Crystal record: Sc8Co6GaGe (I4/mmm)

Sc8Co6GaGe was modelled from Sc4Co3Ga (P4/mmm; itself a constructed crystal) by replacing 50% of the Ga by Ge in an ordered pattern.

The geometry is from PBEsol (VASP, 500 eV cutoff) under symmetry constraints. Single-point runs followed with r2SCAN (VASP). Values from the machine-learned potential MACE-MPA-0 follow a separate relaxation.

Computing times, on virtual CPUs of a shared Intel Xeon server
Method | k-points | One run
PBEsol (VASP) | 7×7×7 | not given
r2SCAN (VASP) | 7×7×7 | not given
rMS-RPBEl (VASP) | 7×7×7 | not given
MACE-MPA-0 | n/a | under 1 s on 1 CPU
PBEsol+DMFT (w2dynamics) | 8×8×8 | 19 min on 16 CPUs
One run is the wall time to compute the 16-atom cell from scratch, at fixed geometry with those k-points, plus any analysis of its bands, orbitals and charges, which differs between methods. DMFT's k-points and times are for primitive cells, which can have fewer atoms, and one run covers its bands and all the iterations of its loop.

The density of states is a broadened average over interpolated bands, and can be 20% or more from the value at the Fermi level itself. Bulk Sc8Co6GaGe was computed with parallel spins. At its relaxed geometry under PBEsol, one antiparallel start ends within 15 meV per magnetic atom, so the true order is left open.

Tetragonal, I4/mmm (No. 139), with a = 4.413 Å, c = 25.418 Å
Sc 8g (0, 1/2, 0.1902), 8g (0, 1/2, 0.0707)
Co 4e (0, 0, 0.2499), 4e (0, 0, 0.3716), 4e (0, 0, 0.1280)
Ge 2b (0, 0, 1/2)
Ga 2a (0, 0, 0)

Property | Method and value
Formation energy (eV/atom) | PBEsol gives −0.447, MACE-MPA-0 gives −0.426
Spin moment per atom (μB) | PBEsol gives 0.10, r2SCAN gives 0.16
Volume per atom (Å³) | PBEsol gives 15.47, MACE-MPA-0 gives 16.13
Bulk modulus (GPa) | MACE-MPA-0 gives 103
Density of states within 0.4 eV of E_F (states/eV per atom) | PBEsol gives 0.56, r2SCAN gives 0.35

It has no band gap in PBEsol, and the states at the Fermi level are mainly Co d and Sc d. Dynamical mean-field theory (PBEsol+DMFT in w2dynamics; U = 7.3 eV and J = 0.88 eV on Co d) describes the paramagnet at 600 K. Such results depend on U and J. The paramagnet is a Fermi liquid. It has a mass enhancement of 1.5 and no large unscreened d moment.

At 0 K, MACE-MPA-0 finds no imaginary vibration in a supercell of 64 atoms. Its PBEsol energy of mixing from Sc4Co3Ga and Sc4Co3Ge in the P4/mmm structure is −4 meV/atom.